Relaxed structures from a DFT study of gaseous POCl3; name: phosphoryl chloride

They can include metastable forms and fragments. An ion may have rearranged or come apart. Learned potentials proposed many of the starting structures.

The neutral form of POCl3 (3 Cl, 1 O and 1 P atoms, singlet), relaxed in ωB97X-D3(BJ):
5
pbc="F F F"
P 0.157 -0.117 -0.089
O 1.215 -0.911 -0.683
Cl 0.578 1.818 0.133
Cl -0.391 -0.684 1.742
Cl -1.559 -0.105 -1.103

The cation of POCl3 (3 Cl, 1 O and 1 P atoms, charge +1, doublet), relaxed in ωB97X-D3(BJ):
5
pbc="F F F"
P 0.002 -0.047 -0.011
O 1.234 -0.759 -0.681
Cl 0.713 1.75 0.08
Cl -0.377 -0.779 1.731
Cl -1.571 -0.164 -1.118

The anion of POCl3 (3 Cl, 1 O and 1 P atoms, charge -1, doublet), relaxed in ωB97X-D3(BJ):
5
pbc="F F F"
P 0.004 -0.197 -0.045
O 1.153 -0.873 -0.663
Cl 0.448 1.849 0.228
Cl -0.026 -0.813 2.148
Cl -1.578 0.035 -1.669
